Relaxed surfaces of SrAl2C2 (P-3m1)

Miller indices refer to the conventional cell with roughly a = 3.5 Å, c = 6.5 Å. A slab's termination, or an adsorbate's site, needn't be the most stable one. Unless it was free, the lattice is the bulk crystal's, which may come from another functional.

A (01-11) slab (8 Al, 8 C and 4 Sr atoms), relaxed in r2SCAN:
20
Lattice="3.5187 0 0 -1.7593 7.2552 0 0 0 25.3192" pbc="T T F"
Al 1.759 4.094 8.007
Sr 0 0.039 8.22
C 0 4.974 8.413
C 1.759 2.221 8.74
Al 0 2.988 9.449
Al 0 5.459 10.454
C 1.759 6.292 11.159
Sr 1.759 1.213 11.286
C 0 3.526 11.416
Al 1.759 4.363 12.091
Al 1.759 6.732 13.229
C 1.759 0.313 13.903
Sr 0 2.627 14.033
C 1.759 4.803 14.16
Al 0 5.636 14.866
Al 1.759 0.852 15.87
C 0 1.618 16.579
C 0 6.121 16.906
Sr 1.759 3.801 17.1
Al 1.759 7.001 17.312

A (01-11) slab with H added as an adsorbate (16 Al, 16 C, 1 H and 8 Sr atoms, net moment 0.2 μB), relaxed in r2SCAN with the first 20 atoms held:
41
Lattice="7.0374 0 0 -1.7593 7.2552 0 0 0 25.3192" pbc="T T F"
Al 1.759 4.094 6.757
Al 5.278 4.094 6.757
Sr 0 0.039 6.97
Sr 3.519 0.039 6.97
C 0 4.974 7.163
C 3.519 4.974 7.163
C 1.759 2.221 7.49
C 5.278 2.221 7.49
Al 0 2.988 8.199
Al 3.519 2.988 8.199
Al 0 5.459 9.204
Al 3.519 5.459 9.204
C 1.759 6.292 9.909
C 5.278 6.292 9.909
Sr 1.759 1.213 10.036
Sr 5.278 1.213 10.036
C 0 3.526 10.166
C 3.519 3.526 10.166
Al 1.759 4.363 10.841
Al 5.278 4.363 10.841
Al 1.761 6.728 11.973
Al 5.274 6.734 11.976
C 1.769 0.301 12.675
C 5.267 0.302 12.676
Sr 3.518 2.615 12.744
Sr -0.002 2.617 12.75
C 1.758 4.793 12.916
C 5.275 4.798 12.912
Al -0.001 5.621 13.582
Al 3.516 5.62 13.594
Al 1.705 0.815 14.623
Al 5.324 0.825 14.626
C 3.513 1.552 15.343
C -0.003 1.604 15.363
C -0.021 6.105 15.636
C 3.532 6.106 15.64
Sr 5.309 3.88 15.748
Sr 1.712 3.801 15.763
Al 1.758 6.85 16.007
Al 5.273 6.988 16.113
H 3.521 1.978 16.379

A (01-11) slab with H added as an adsorbate (16 Al, 16 C, 1 H and 8 Sr atoms), relaxed in r2SCAN with the first 20 atoms held:
41
Lattice="7.0374 0 0 -1.7593 7.2552 0 0 0 25.3192" pbc="T T F"
Al 1.759 4.094 6.757
Al 5.278 4.094 6.757
Sr 0 0.039 6.97
Sr 3.519 0.039 6.97
C 0 4.974 7.163
C 3.519 4.974 7.163
C 1.759 2.221 7.49
C 5.278 2.221 7.49
Al 0 2.988 8.199
Al 3.519 2.988 8.199
Al 0 5.459 9.204
Al 3.519 5.459 9.204
C 1.759 6.292 9.909
C 5.278 6.292 9.909
Sr 1.759 1.213 10.036
Sr 5.278 1.213 10.036
C 0 3.526 10.166
C 3.519 3.526 10.166
Al 1.759 4.363 10.841
Al 5.278 4.363 10.841
Al 1.759 6.729 11.978
Al 5.279 6.732 11.98
C 1.766 0.325 12.662
C 5.273 0.321 12.658
Sr 0 2.609 12.839
Sr 3.518 2.629 12.82
C 1.758 4.81 12.894
C 5.279 4.812 12.888
Al -0.003 5.638 13.649
Al 3.523 5.634 13.646
Al 1.816 0.811 14.669
Al 5.22 0.797 14.659
C -0.003 1.601 15.347
C 3.523 1.658 15.369
C 0.014 6.137 15.632
C 3.504 6.133 15.628
Sr 5.276 3.751 15.943
Sr 1.763 3.868 15.929
Al 5.277 6.969 16.059
Al 1.761 7.062 16.424
H 1.763 6.99 18.044

A (01-11) slab with H added as an adsorbate (16 Al, 16 C, 1 H and 8 Sr atoms, net moment 0.6 μB), relaxed in r2SCAN with the first 20 atoms held:
41
Lattice="7.0374 0 0 -1.7593 7.2552 0 0 0 25.3192" pbc="T T F"
Al 1.759 4.094 6.757
Al 5.278 4.094 6.757
Sr 0 0.039 6.97
Sr 3.519 0.039 6.97
C 0 4.974 7.163
C 3.519 4.974 7.163
C 1.759 2.221 7.49
C 5.278 2.221 7.49
Al 0 2.988 8.199
Al 3.519 2.988 8.199
Al 0 5.459 9.204
Al 3.519 5.459 9.204
C 1.759 6.292 9.909
C 5.278 6.292 9.909
Sr 1.759 1.213 10.036
Sr 5.278 1.213 10.036
C 0 3.526 10.166
C 3.519 3.526 10.166
Al 1.759 4.363 10.841
Al 5.278 4.363 10.841
Al 1.763 6.726 11.972
Al 5.274 6.727 11.974
C 5.276 0.295 12.63
C 1.761 0.27 12.69
Sr -0.003 2.633 12.747
Sr 3.521 2.636 12.742
C 1.76 4.799 12.925
C 5.277 4.798 12.924
Al -0.001 5.611 13.588
Al 3.519 5.624 13.609
Al 1.759 0.898 14.595
Al 5.275 0.85 14.551
C -0.003 1.629 15.286
C 3.519 1.632 15.3
C 3.517 6.155 15.646
C -0.002 6.166 15.686
Sr 5.25 3.72 15.856
Sr 1.799 3.768 15.858
Al 1.817 7.08 16.09
Al 5.218 7.077 16.072
H 0 5.496 16.579

A (01-11) slab with H added as an adsorbate (16 Al, 16 C, 1 H and 8 Sr atoms), relaxed in r2SCAN with the first 20 atoms held:
41
Lattice="7.0374 0 0 -1.7593 7.2552 0 0 0 25.3192" pbc="T T F"
Al 1.759 4.094 6.757
Al 5.278 4.094 6.757
Sr 0 0.039 6.97
Sr 3.519 0.039 6.97
C 0 4.974 7.163
C 3.519 4.974 7.163
C 1.759 2.221 7.49
C 5.278 2.221 7.49
Al 0 2.988 8.199
Al 3.519 2.988 8.199
Al 0 5.459 9.204
Al 3.519 5.459 9.204
C 1.759 6.292 9.909
C 5.278 6.292 9.909
Sr 1.759 1.213 10.036
Sr 5.278 1.213 10.036
C 0 3.526 10.166
C 3.519 3.526 10.166
Al 1.759 4.363 10.841
Al 5.278 4.363 10.841
Al 1.76 6.73 11.98
Al 5.275 6.73 11.985
C 1.765 0.322 12.645
C 5.272 0.311 12.664
Sr -0.001 2.631 12.849
Sr 3.519 2.645 12.873
C 1.761 4.816 12.87
C 5.277 4.819 12.872
Al 0.002 5.595 13.649
Al 3.518 5.593 13.67
Al 1.766 0.8 14.633
Al 5.27 0.808 14.648
C 0 1.523 15.307
C 3.518 1.539 15.38
C 0.001 6.106 15.615
C 3.519 6.071 15.669
Al 1.756 6.907 16.074
Al 5.281 6.916 16.055
Sr 1.683 3.622 16.249
Sr 5.359 3.643 16.249
H 0.003 3.635 17.864

A (01-11) slab (16 Al, 16 C and 8 Sr atoms), relaxed in HSE06+D4 with the first 20 atoms held:
40
Lattice="7.0374 0 0 -1.7593 7.2552 0 0 0 25.3192" pbc="T T F"
Al 1.759 4.094 6.757
Al 5.278 4.094 6.757
Sr 0 0.039 6.97
Sr 3.519 0.039 6.97
C 0 4.974 7.163
C 3.519 4.974 7.163
C 1.759 2.221 7.49
C 5.278 2.221 7.49
Al 0 2.988 8.199
Al 3.519 2.988 8.199
Al 0 5.459 9.204
Al 3.519 5.459 9.204
C 1.759 6.292 9.909
C 5.278 6.292 9.909
Sr 1.759 1.213 10.036
Sr 5.278 1.213 10.036
C 0 3.526 10.166
C 3.519 3.526 10.166
Al 1.759 4.363 10.841
Al 5.278 4.363 10.841
Al 1.759 6.737 11.951
Al 5.278 6.737 11.951
C 1.76 0.314 12.608
C 5.278 0.314 12.608
Sr 0 2.633 12.749
Sr 3.518 2.633 12.749
C 1.759 4.803 12.894
C 5.278 4.803 12.894
Al 0 5.644 13.575
Al 3.519 5.644 13.575
Al 1.759 0.86 14.561
Al 5.278 0.86 14.561
C 0 1.62 15.262
C 3.519 1.62 15.262
C 0 6.13 15.604
C 3.519 6.13 15.604
Sr 1.758 3.814 15.765
Sr 5.277 3.814 15.765
Al 1.759 7.002 15.981
Al 5.278 7.002 15.981

A (01-11) slab with H added as an adsorbate (16 Al, 16 C, 1 H and 8 Sr atoms, net moment 1 μB), relaxed in HSE06+D4 with the first 20 atoms held:
41
Lattice="7.0374 0 0 -1.7593 7.2552 0 0 0 25.3192" pbc="T T F"
Al 1.759 4.094 6.757
Al 5.278 4.094 6.757
Sr 0 0.039 6.97
Sr 3.519 0.039 6.97
C 0 4.974 7.163
C 3.519 4.974 7.163
C 1.759 2.221 7.49
C 5.278 2.221 7.49
Al 0 2.988 8.199
Al 3.519 2.988 8.199
Al 0 5.459 9.204
Al 3.519 5.459 9.204
C 1.759 6.292 9.909
C 5.278 6.292 9.909
Sr 1.759 1.213 10.036
Sr 5.278 1.213 10.036
C 0 3.526 10.166
C 3.519 3.526 10.166
Al 1.759 4.363 10.841
Al 5.278 4.363 10.841
Al 1.761 6.732 11.947
Al 5.276 6.737 11.951
C 1.77 0.303 12.633
C 5.268 0.307 12.636
Sr -0.002 2.626 12.725
Sr 3.52 2.623 12.718
C 1.76 4.795 12.894
C 5.276 4.797 12.889
Al -0.001 5.627 13.544
Al 3.52 5.626 13.556
Al 1.708 0.822 14.567
Al 5.33 0.83 14.573
C 0.002 1.603 15.309
C 3.517 1.553 15.288
C -0.018 6.108 15.582
C 3.539 6.11 15.586
Sr 1.712 3.807 15.696
Sr 5.311 3.89 15.687
Al 1.762 6.848 15.92
Al 5.278 6.985 16.03
H 3.528 1.966 16.327
